Relaxed structures from a DFT study of Mn at the coincidence interface of Ru(0001) with Ta-terminated WC-type TaN(0001)

They can include metastable forms and reference structures, such as a clean host or a free molecule. Learned potentials proposed many of the starting structures, and made any amorphous part.

A periodic cell (MnN39Ru95Ta52, net moment 2 μB), relaxed in r2SCAN with the first 42 atoms held:
187
Lattice="10.8172 0 0 -5.4086 9.368 0 -5.4086 3.1227 23.8692" pbc="T T T"
Ru -0.046 1.542 0.071
Ru 8.016 1.461 0.108
Ru 2.66 1.69 0.108
Ru -1.348 3.868 0.1
Ru 1.404 4 0.096
Ru -2.651 6.147 0.096
Ru -0.004 6.244 0.089
Ru 5.537 6.213 0.108
Ru 2.725 6.268 0.1
Ru -4.056 8.632 0.071
Ru -1.39 8.596 0.1
Ru 1.235 8.585 0.096
Ru 4.089 8.559 0.071
Ru 5.303 1.584 0.248
Ru 6.787 3.802 0.248
Ru 4.124 3.978 0.248
N 0.848 2.87 20.222
N -6.237 6.509 20.219
N -3.352 7.193 20.222
N 2.492 8.669 20.222
N -5.413 9.367 20.196
N -2.526 10.082 20.219
N -7.475 11.509 20.219
N 3.747 3.616 20.254
N -4.156 4.309 20.254
N -1.231 5.017 20.259
N 1.672 5.795 20.259
N -0.453 7.92 20.259
N 0.396 10.807 20.254
Ta 5.404 3.121 21.706
Ta -2.441 3.787 21.707
Ta 0.52 4.522 21.709
Ta 3.342 5.363 21.707
Ta -4.619 5.99 21.709
Ta -1.757 6.651 21.709
Ta 1.225 7.559 21.709
Ta -6.657 8.221 21.673
Ta -3.798 8.862 21.673
Ta -0.914 9.583 21.707
Ta -8.734 10.367 21.709
Ta -5.783 11.017 21.673
Ta -2.886 11.743 21.709
Ru -0.007 4.677 2.22
Ru -1.363 7.028 2.222
Ru 1.35 7.025 2.221
Ru 4.095 7.02 2.25
Ru -5.417 9.366 2.244
Ru -1.387 2.302 2.253
Ru 1.315 2.349 2.26
Ru 6.75 2.295 2.323
Ru 4.014 2.368 2.319
Ru -2.699 4.664 2.276
Ru 2.708 4.702 2.271
Ru 5.443 4.701 2.32
Ru -4.041 7.046 2.264
Ru 2.705 9.337 2.264
Ru -2.73 9.406 2.252
Ru -0.03 9.365 2.275
Ru -0.009 6.241 4.345
Ru 8.105 1.537 4.396
Ru -0.015 1.555 4.367
Ru 2.676 1.569 4.383
Ru 5.387 1.554 4.402
Ru -1.362 3.894 4.36
Ru 1.338 3.906 4.364
Ru 4.05 3.912 4.41
Ru 6.76 3.893 4.405
Ru -2.705 6.244 4.365
Ru 2.703 6.246 4.368
Ru 5.415 6.254 4.385
Ru -4.063 8.596 4.373
Ru -1.367 8.59 4.366
Ru 1.339 8.574 4.359
Ru 4.056 8.575 4.368
Ru -1.375 2.328 6.513
Ru 1.325 2.336 6.542
Ru 4.04 2.333 6.547
Ru 6.76 2.334 6.532
Ru -2.719 4.69 6.531
Ru -0.029 4.671 6.507
Ru 2.685 4.671 6.53
Ru 5.398 4.689 6.546
Ru -4.061 7.038 6.536
Ru -1.361 7.041 6.503
Ru 1.353 7.011 6.509
Ru 4.06 7.017 6.538
Ru -5.423 9.367 6.537
Ru -2.718 9.382 6.535
Ru 0.006 9.367 6.532
Ru 2.702 9.353 6.525
Ru -1.416 3.881 8.626
Ru 1.294 3.887 8.627
Ru -0.019 6.235 8.577
Ru 2.718 6.205 8.626
Ru -2.709 6.285 8.622
Ru 1.37 8.549 8.627
Ru -1.348 8.628 8.62
Ru -0.054 1.542 8.659
Mn 8.08 1.508 8.7
Ru 2.661 1.58 8.672
Ru 5.412 1.559 8.665
Ru 4.034 3.89 8.662
Ru 6.74 3.91 8.662
Ru 5.428 6.254 8.672
Ru -4.064 8.614 8.658
Ru 4.069 8.565 8.663
Ru -0.154 4.714 10.686
Ru 1.354 6.882 10.679
Ru -1.274 7.109 10.67
Ru -1.477 2.308 10.829
Ru 4.069 2.35 10.809
Ru 1.223 2.382 10.822
Ru 2.643 4.595 10.774
Ru 5.373 4.646 10.808
Ru -2.785 4.757 10.765
Ru 4.078 6.94 10.813
Ru -3.966 7.089 10.822
Ru -5.425 9.361 10.835
Ru -2.672 9.433 10.814
Ru 0.086 9.366 10.76
Ru 6.699 2.389 10.876
Ru 2.71 9.203 10.863
Ta 2.532 2.372 13.07
Ta 5.423 3.12 13.092
Ta -2.418 3.797 13.075
Ta 0.538 4.532 13.079
Ta 3.342 5.36 13.074
Ta -4.614 5.994 13.071
Ta -1.743 6.643 13.078
Ta 1.227 7.564 13.078
Ta -6.654 8.22 13.093
Ta -3.795 8.86 13.089
Ta -0.906 9.578 13.071
Ta 2.101 10.372 13.072
Ta -5.773 11.028 13.087
N 3.751 3.615 14.533
N -4.148 4.309 14.53
N -1.216 5.022 14.531
N 1.675 5.801 14.53
N -0.447 7.916 14.527
N 0.402 10.808 14.534
N -2.056 2.147 14.562
N 0.857 2.872 14.558
N 4.581 6.512 14.56
N -3.35 7.191 14.554
N 2.498 8.674 14.559
N -5.408 9.37 14.575
N -2.521 10.077 14.557
Ta 2.5 2.406 15.954
Ta 5.408 3.122 15.954
Ta -2.488 3.835 15.953
Ta 0.426 4.568 15.952
Ta 3.333 5.294 15.953
Ta -4.574 5.998 15.954
Ta -1.665 6.716 15.951
Ta 1.241 7.452 15.952
Ta -6.659 8.171 15.961
Ta -3.747 8.882 15.96
Ta -0.843 9.606 15.951
Ta 2.074 10.329 15.956
Ta -5.819 11.05 15.96
N 0.839 2.89 17.391
N 3.746 3.609 17.392
N -4.157 4.317 17.393
N -1.242 5.04 17.393
N 1.664 5.772 17.393
N -6.24 6.484 17.39
N -3.326 7.195 17.39
N -0.424 7.923 17.392
N 2.485 8.65 17.391
N -5.409 9.368 17.388
N -2.497 10.09 17.39
N 0.407 10.807 17.392
N -7.491 11.529 17.39
Ta 5.406 3.121 18.832
Ta -2.491 3.835 18.829
Ta 0.422 4.568 18.833
Ta 3.328 5.293 18.829
Ta -4.575 5.998 18.826
Ta -1.667 6.715 18.832
Ta 1.237 7.45 18.833
Ta -6.662 8.169 18.814
Ta -3.748 8.882 18.814
Ta -0.844 9.604 18.828
Ta -8.747 10.328 18.826
Ta -5.823 11.05 18.814
Ta -2.911 11.775 18.826

A slab (MnN39Ru95Ta52, net moment 2.8 μB), relaxed in r2SCAN with the first 42 atoms held:
187
Lattice="10.8172 0 0 -5.4086 9.368 0 0 0 34.49" pbc="T T F"
N 2.883 0.714 13.628
N 8.751 2.142 13.628
N 0.848 2.871 13.631
N 4.58 6.51 13.628
N -3.352 7.194 13.631
N 2.492 8.67 13.631
N 5.404 9.367 13.605
N 5.805 1.44 13.663
N 3.747 3.616 13.663
N 6.661 4.31 13.663
N -1.231 5.018 13.668
N 1.672 5.795 13.668
N -0.453 7.921 13.668
Ta 4.495 0.215 15.116
Ta 7.492 1 15.118
Ta -0.374 1.65 15.082
Ta 2.523 2.375 15.118
Ta 5.404 3.122 15.115
Ta 8.376 3.787 15.116
Ta 0.52 4.523 15.118
Ta 3.342 5.363 15.116
Ta 6.198 5.991 15.118
Ta -1.757 6.651 15.118
Ta 1.225 7.56 15.118
Ta 4.16 8.221 15.082
Ta -3.798 8.863 15.082
Ru 4.09 2.314 17.349
Ru 6.762 2.387 17.349
Ru 5.362 4.665 17.349
Ru 2.726 0.024 17.378
Ru 1.235 2.34 17.374
Ru 9.427 2.351 17.378
Ru 2.607 4.584 17.386
Ru -2.748 4.813 17.386
Ru 4.06 6.991 17.378
Ru -4.005 7.124 17.374
Ru 0.128 9.337 17.386
Ru 2.757 9.27 17.374
Ru 5.404 9.367 17.368
Ru -0.106 4.707 17.526
Ru 1.378 6.925 17.526
Ru -1.285 7.102 17.526
Ta 4.573 0.239 6.505
Ta 7.483 0.96 6.504
Ta -0.42 1.682 6.5
Ta 2.493 2.402 6.504
Ta 5.405 3.122 6.507
Ta 8.317 3.843 6.505
Ta 0.412 4.564 6.506
Ta 3.324 5.283 6.505
Ta 6.237 6.003 6.504
Ta -1.667 6.724 6.506
Ta 1.243 7.445 6.506
Ta 4.156 8.165 6.5
Ta -3.747 8.886 6.5
N 10.813 -0.001 7.963
N 2.909 0.721 7.968
N 5.819 1.441 7.972
N 8.732 2.162 7.968
N 0.829 2.884 7.968
N 3.741 3.603 7.972
N 6.653 4.322 7.972
N -1.252 5.043 7.972
N 1.66 5.765 7.972
N 4.573 6.484 7.968
N -3.332 7.203 7.968
N -0.421 7.926 7.972
N 2.49 8.647 7.968
Ta 4.571 0.24 9.365
Ta 7.483 0.96 9.362
Ta -0.419 1.681 9.356
Ta 2.493 2.403 9.362
Ta 5.404 3.122 9.367
Ta 8.318 3.841 9.365
Ta 0.413 4.564 9.366
Ta 3.325 5.285 9.365
Ta 6.238 6.003 9.362
Ta -1.668 6.723 9.366
Ta 1.242 7.446 9.366
Ta 4.155 8.167 9.356
Ta -3.748 8.886 9.356
N 10.813 -0.001 10.786
N 2.908 0.721 10.797
N 5.816 1.44 10.806
N 8.732 2.16 10.797
N 0.832 2.886 10.798
N 3.742 3.606 10.806
N 6.655 4.32 10.806
N -1.249 5.042 10.807
N 1.66 5.768 10.807
N 4.574 6.484 10.797
N -3.33 7.2 10.798
N -0.424 7.924 10.807
N 2.486 8.648 10.798
Ta 4.564 0.237 12.241
Ta 7.479 0.96 12.236
Ta -0.416 1.681 12.221
Ta 2.495 2.406 12.236
Ta 5.404 3.122 12.245
Ta 8.323 3.837 12.241
Ta 0.419 4.567 12.245
Ta 3.326 5.293 12.241
Ta 6.24 6 12.236
Ta -1.669 6.717 12.245
Ta 1.237 7.451 12.246
Ta 4.154 8.169 12.221
Ta -3.75 8.883 12.221
Ru 1.352 0.783 19.5
Ru 4.094 0.776 19.524
Ru 6.78 0.801 19.534
Ru 9.458 0.783 19.5
Ru -0.028 3.121 19.546
Ru 2.704 3.093 19.55
Ru 5.403 3.124 19.512
Ru 8.091 3.162 19.525
Ru 4.026 5.429 19.524
Ru 6.725 5.475 19.537
Ru -2.699 7.83 19.549
Ru 2.713 7.787 19.547
Ru 5.403 7.803 19.501
Ru 1.34 5.42 19.597
Ru -1.392 5.492 19.599
Ru 0.035 7.823 19.596
Ru 8.119 0 21.64
Ru 1.344 2.333 21.64
Ru 4.057 2.337 21.641
Ru 6.758 2.349 21.639
Ru 9.449 2.34 21.638
Ru 4.061 7.018 21.638
Ru 6.751 7.034 21.64
Ru 5.404 9.366 21.619
Ru 2.702 0.011 21.651
Ru 5.417 0.014 21.651
Ru -0.017 4.677 21.688
Ru 2.707 4.664 21.653
Ru 5.398 4.681 21.651
Ru 8.088 4.687 21.655
Ru -1.357 7.04 21.68
Ru 1.357 7.019 21.675
Ru 1.345 0.779 23.794
Ru 4.052 0.78 23.8
Ru 6.758 0.784 23.806
Ru 9.464 0.782 23.797
Ru -0.008 3.117 23.797
Ru 2.698 3.118 23.819
Ru 5.403 3.123 23.791
Ru 8.107 3.126 23.801
Ru -1.36 5.464 23.812
Ru 1.348 5.462 23.802
Ru 4.049 5.464 23.799
Ru 6.749 5.467 23.811
Ru -2.714 7.813 23.807
Ru -0.004 7.811 23.803
Ru 2.702 7.806 23.801
Ru 5.402 7.81 23.795
Ru 1.357 2.349 25.926
Ru 6.758 2.343 25.939
Ru 9.453 2.34 25.939
Ru 4.04 2.351 25.925
Ru 2.7 4.667 25.926
Ru 5.398 4.679 25.948
Ru 8.105 4.684 25.942
Ru -1.361 7.027 25.945
Ru 1.345 7.03 25.942
Ru 4.055 7.03 25.939
Ru 6.756 7.027 25.941
Ru -0.005 9.366 25.939
Ru 2.7 9.367 25.931
Ru 5.4 9.363 25.939
Ru 2.697 0.008 25.95
Ru -0.001 4.679 25.954
Ru 1.321 0.751 27.986
Ru 4.078 0.752 27.987
Ru 6.749 0.785 27.981
Ru 9.464 0.783 27.98
Ru -0.048 3.117 27.986
Ru 5.444 3.116 27.988
Ru 8.104 3.125 27.987
Ru -1.353 5.462 27.99
Ru 1.333 5.502 27.986
Ru 4.066 5.5 27.986
Ru 6.749 5.46 27.995
Ru -2.709 7.818 27.991
Ru -0.006 7.806 27.985
Ru 2.7 7.8 27.979
Ru 5.407 7.804 27.985
Mn 2.698 3.123 28.194

A slab (MnN39Ru95Ta52, net moment 1.8 μB), relaxed in r2SCAN with the first 42 atoms held:
187
Lattice="10.8172 0 0 -5.4086 9.368 0 0 0 34.49" pbc="T T F"
N 2.883 0.714 13.628
N 8.751 2.142 13.628
N 0.848 2.871 13.631
N 4.58 6.51 13.628
N -3.352 7.194 13.631
N 2.492 8.67 13.631
N 5.404 9.367 13.605
N 5.805 1.44 13.663
N 3.747 3.616 13.663
N 6.661 4.31 13.663
N -1.231 5.018 13.668
N 1.672 5.795 13.668
N -0.453 7.921 13.668
Ta 4.495 0.215 15.116
Ta 7.492 1 15.118
Ta -0.374 1.65 15.082
Ta 2.523 2.375 15.118
Ta 5.404 3.122 15.115
Ta 8.376 3.787 15.116
Ta 0.52 4.523 15.118
Ta 3.342 5.363 15.116
Ta 6.198 5.991 15.118
Ta -1.757 6.651 15.118
Ta 1.225 7.56 15.118
Ta 4.16 8.221 15.082
Ta -3.798 8.863 15.082
Ru 4.09 2.314 17.349
Ru 6.762 2.387 17.349
Ru 5.362 4.665 17.349
Ru 2.726 0.024 17.378
Ru 1.235 2.34 17.374
Ru 9.427 2.351 17.378
Ru 2.607 4.584 17.386
Ru -2.748 4.813 17.386
Ru 4.06 6.991 17.378
Ru -4.005 7.124 17.374
Ru 0.128 9.337 17.386
Ru 2.757 9.27 17.374
Ru 5.404 9.367 17.368
Ru -0.106 4.707 17.526
Ru 1.378 6.925 17.526
Ru -1.285 7.102 17.526
Ta 4.573 0.239 6.505
Ta 7.483 0.96 6.504
Ta -0.421 1.682 6.5
Ta 2.493 2.402 6.504
Ta 5.404 3.122 6.507
Ta 8.316 3.843 6.505
Ta 0.412 4.564 6.506
Ta 3.324 5.283 6.505
Ta 6.237 6.003 6.504
Ta -1.668 6.724 6.506
Ta 1.243 7.445 6.506
Ta 4.155 8.165 6.5
Ta -3.748 8.886 6.5
N 10.813 -0.001 7.962
N 2.909 0.721 7.967
N 5.819 1.441 7.971
N 8.732 2.161 7.967
N 0.829 2.884 7.968
N 3.742 3.603 7.971
N 6.653 4.321 7.971
N -1.252 5.043 7.971
N 1.66 5.765 7.971
N 4.573 6.484 7.967
N -3.331 7.203 7.968
N -0.421 7.926 7.971
N 2.49 8.647 7.968
Ta 4.571 0.239 9.365
Ta 7.483 0.96 9.362
Ta -0.419 1.681 9.356
Ta 2.493 2.403 9.362
Ta 5.404 3.122 9.367
Ta 8.318 3.841 9.365
Ta 0.413 4.564 9.366
Ta 3.325 5.285 9.365
Ta 6.238 6.003 9.362
Ta -1.668 6.723 9.366
Ta 1.242 7.446 9.366
Ta 4.156 8.167 9.356
Ta -3.748 8.886 9.356
N 10.813 -0.001 10.786
N 2.908 0.721 10.797
N 5.817 1.44 10.806
N 8.732 2.16 10.797
N 0.832 2.886 10.798
N 3.742 3.606 10.806
N 6.655 4.32 10.806
N -1.249 5.042 10.807
N 1.66 5.768 10.807
N 4.574 6.484 10.797
N -3.33 7.2 10.798
N -0.423 7.924 10.807
N 2.487 8.648 10.798
Ta 4.564 0.237 12.241
Ta 7.479 0.96 12.236
Ta -0.416 1.681 12.221
Ta 2.495 2.406 12.236
Ta 5.404 3.122 12.245
Ta 8.324 3.837 12.241
Ta 0.42 4.567 12.245
Ta 3.326 5.293 12.241
Ta 6.24 6 12.236
Ta -1.669 6.717 12.245
Ta 1.237 7.451 12.246
Ta 4.154 8.169 12.221
Ta -3.75 8.883 12.221
Ru 1.349 0.781 19.506
Ru 4.094 0.778 19.527
Ru 6.778 0.8 19.541
Ru 9.456 0.782 19.501
Ru -0.031 3.121 19.547
Ru 2.707 3.091 19.537
Ru 5.4 3.123 19.515
Ru 8.09 3.162 19.524
Ru 4.026 5.431 19.532
Ru 6.726 5.476 19.534
Ru -2.7 7.828 19.547
Ru 2.712 7.787 19.549
Ru 5.402 7.803 19.502
Ru 1.34 5.42 19.596
Ru -1.393 5.492 19.597
Ru 0.036 7.823 19.596
Ru 2.701 0.01 21.638
Ru 8.116 0 21.642
Ru 10.811 -0.001 21.623
Ru 1.34 2.333 21.637
Ru 6.756 2.348 21.639
Ru 9.448 2.339 21.64
Ru 5.397 4.682 21.639
Ru 4.059 7.018 21.642
Ru 6.75 7.034 21.639
Ru 5.416 0.014 21.651
Ru 4.056 2.337 21.658
Ru -0.019 4.678 21.677
Ru 2.704 4.664 21.65
Ru 8.088 4.687 21.652
Ru -1.357 7.039 21.677
Ru 1.359 7.018 21.676
Ru 1.346 0.78 23.798
Ru 4.053 0.781 23.791
Ru 6.754 0.785 23.807
Ru 9.461 0.782 23.798
Ru -0.009 3.118 23.802
Ru 2.698 3.119 23.792
Ru 5.401 3.123 23.782
Ru 8.106 3.125 23.805
Ru -1.364 5.465 23.808
Ru 1.347 5.461 23.807
Ru 4.047 5.46 23.804
Ru 6.75 5.468 23.806
Ru -2.716 7.811 23.802
Ru -0.004 7.811 23.807
Ru 2.701 7.808 23.803
Ru 5.401 7.81 23.798
Ru 2.693 0.003 25.942
Ru 5.404 0.003 25.943
Ru 8.105 0 25.938
Ru 10.812 0.002 25.939
Ru 1.341 2.338 25.94
Ru 6.753 2.339 25.942
Ru 9.456 2.342 25.944
Ru -0.009 4.683 25.948
Ru 2.701 4.686 25.942
Ru 5.399 4.686 25.942
Ru 8.104 4.683 25.945
Ru -1.361 7.027 25.948
Ru 1.345 7.026 25.948
Ru 4.051 7.023 25.939
Ru 6.754 7.028 25.943
Mn 4.048 2.345 25.956
Ru 1.338 0.777 27.978
Ru 4.052 0.793 27.983
Ru 6.759 0.777 27.98
Ru 9.458 0.772 27.987
Ru -0.007 3.123 27.986
Ru 2.705 3.12 27.983
Ru 5.393 3.118 27.984
Ru 8.102 3.123 27.989
Ru -1.361 5.466 27.99
Ru 1.347 5.461 27.987
Ru 4.051 5.47 27.98
Ru 6.756 5.463 27.99
Ru -2.708 7.811 27.987
Ru -0.006 7.81 27.987
Ru 2.706 7.81 27.986
Ru 5.395 7.81 27.987

A slab (MnN39Ru96Ta52, net moment 2.2 μB), relaxed in r2SCAN with the first 42 atoms held:
188
Lattice="10.8172 0 0 -5.4086 9.368 0 0 0 34.49" pbc="T T F"
N 2.883 0.714 13.628
N 8.751 2.142 13.628
N 0.848 2.871 13.631
N 4.58 6.51 13.628
N -3.352 7.194 13.631
N 2.492 8.67 13.631
N 5.404 9.367 13.605
N 5.805 1.44 13.663
N 3.747 3.616 13.663
N 6.661 4.31 13.663
N -1.231 5.018 13.668
N 1.672 5.795 13.668
N -0.453 7.921 13.668
Ta 4.495 0.215 15.116
Ta 7.492 1 15.118
Ta -0.374 1.65 15.082
Ta 2.523 2.375 15.118
Ta 5.404 3.122 15.115
Ta 8.376 3.787 15.116
Ta 0.52 4.523 15.118
Ta 3.342 5.363 15.116
Ta 6.198 5.991 15.118
Ta -1.757 6.651 15.118
Ta 1.225 7.56 15.118
Ta 4.16 8.221 15.082
Ta -3.798 8.863 15.082
Ru 4.09 2.314 17.349
Ru 6.762 2.387 17.349
Ru 5.362 4.665 17.349
Ru 2.726 0.024 17.378
Ru 1.235 2.34 17.374
Ru 9.427 2.351 17.378
Ru 2.607 4.584 17.386
Ru -2.748 4.813 17.386
Ru 4.06 6.991 17.378
Ru -4.005 7.124 17.374
Ru 0.128 9.337 17.386
Ru 2.757 9.27 17.374
Ru 5.404 9.367 17.368
Ru -0.106 4.707 17.526
Ru 1.378 6.925 17.526
Ru -1.285 7.102 17.526
Mn -0.003 6.244 4.391
Ta 4.57 0.25 6.492
Ta 7.482 0.963 6.503
Ta -0.417 1.683 6.497
Ta 2.496 2.402 6.503
Ta 5.404 3.122 6.505
Ta 8.309 3.836 6.493
Ta 0.423 4.53 6.52
Ta 3.334 5.28 6.493
Ta 6.236 6 6.503
Ta -1.702 6.733 6.52
Ta 1.268 7.471 6.52
Ta 4.152 8.167 6.497
Ta -3.747 8.883 6.498
N 10.813 -0.001 7.96
N 2.91 0.725 7.962
N 5.817 1.443 7.966
N 8.728 2.16 7.962
N 0.833 2.868 7.97
N 3.745 3.604 7.966
N 6.652 4.318 7.966
N -1.259 5.036 7.963
N 1.67 5.763 7.963
N 4.576 6.481 7.962
N -3.347 7.209 7.97
N -0.423 7.935 7.963
N 2.502 8.658 7.97
Ta 4.571 0.24 9.363
Ta 7.482 0.961 9.364
Ta -0.42 1.681 9.357
Ta 2.494 2.403 9.364
Ta 5.405 3.122 9.368
Ta 8.318 3.842 9.363
Ta 0.413 4.566 9.368
Ta 3.325 5.285 9.363
Ta 6.237 6.002 9.364
Ta -1.666 6.723 9.368
Ta 1.241 7.445 9.368
Ta 4.156 8.166 9.357
Ta -3.748 8.887 9.357
N 10.813 -0.001 10.784
N 2.909 0.722 10.796
N 5.816 1.44 10.806
N 8.731 2.161 10.796
N 0.832 2.886 10.798
N 3.742 3.607 10.806
N 6.655 4.319 10.806
N -1.249 5.041 10.805
N 1.661 5.768 10.805
N 4.574 6.483 10.796
N -3.33 7.2 10.798
N -0.424 7.925 10.805
N 2.486 8.648 10.798
Ta 4.564 0.237 12.241
Ta 7.479 0.96 12.237
Ta -0.416 1.681 12.221
Ta 2.495 2.407 12.236
Ta 5.404 3.122 12.245
Ta 8.323 3.836 12.241
Ta 0.42 4.567 12.245
Ta 3.327 5.293 12.241
Ta 6.24 6 12.237
Ta -1.669 6.717 12.245
Ta 1.237 7.451 12.245
Ta 4.154 8.169 12.221
Ta -3.75 8.883 12.221
Ru 1.348 0.782 19.501
Ru 4.093 0.776 19.525
Ru 6.779 0.801 19.535
Ru 9.456 0.783 19.501
Ru -0.031 3.121 19.549
Ru 2.703 3.091 19.536
Ru 5.402 3.123 19.513
Ru 8.089 3.162 19.525
Ru 4.024 5.43 19.525
Ru 6.725 5.476 19.535
Ru -2.7 7.829 19.548
Ru 2.711 7.787 19.548
Ru 5.402 7.803 19.501
Ru 1.339 5.42 19.598
Ru -1.395 5.492 19.597
Ru 0.035 7.823 19.597
Ru 2.701 0.011 21.641
Ru 8.115 0.001 21.64
Ru 10.81 -0.001 21.621
Ru 1.341 2.333 21.64
Ru 4.054 2.337 21.641
Ru 6.754 2.348 21.641
Ru 9.447 2.339 21.641
Ru 5.395 4.681 21.641
Ru 4.057 7.017 21.64
Ru 6.749 7.034 21.64
Ru 5.415 0.015 21.653
Ru -0.02 4.677 21.678
Ru 2.705 4.664 21.653
Ru 8.086 4.687 21.653
Ru -1.358 7.04 21.678
Ru 1.357 7.018 21.677
Ru 1.341 0.779 23.798
Ru 4.049 0.781 23.805
Ru 6.756 0.783 23.807
Ru 9.459 0.782 23.799
Ru -0.011 3.118 23.802
Ru 2.695 3.119 23.807
Ru 5.399 3.124 23.796
Ru 8.104 3.126 23.805
Ru -1.366 5.465 23.807
Ru 1.345 5.462 23.807
Ru 4.045 5.465 23.805
Ru 6.748 5.468 23.807
Ru -2.717 7.811 23.802
Ru -0.006 7.812 23.807
Ru 2.7 7.809 23.802
Ru 5.398 7.81 23.798
Ru 2.694 0.002 25.942
Ru 5.398 0.002 25.942
Ru 8.105 0 25.941
Ru 10.807 0 25.942
Ru 1.34 2.341 25.941
Ru 4.047 2.344 25.942
Ru 6.748 2.343 25.942
Ru 9.454 2.341 25.942
Ru -0.011 4.683 25.945
Ru 2.696 4.684 25.942
Ru 5.399 4.683 25.942
Ru 8.101 4.683 25.942
Ru -1.364 7.028 25.945
Ru 1.344 7.026 25.945
Ru 4.048 7.027 25.942
Ru 6.75 7.029 25.941
Ru 1.343 0.782 27.987
Ru 4.049 0.785 27.988
Ru 6.75 0.781 27.989
Ru 9.455 0.781 27.987
Ru -0.012 3.124 27.986
Ru 2.694 3.125 27.989
Ru 5.399 3.124 27.99
Ru 8.1 3.123 27.988
Ru -1.364 5.466 27.986
Ru 1.343 5.463 27.986
Ru 4.049 5.463 27.988
Ru 6.753 5.465 27.989
Ru -2.713 7.809 27.986
Ru -0.007 7.809 27.986
Ru 2.695 7.806 27.986
Ru 5.4 7.806 27.987
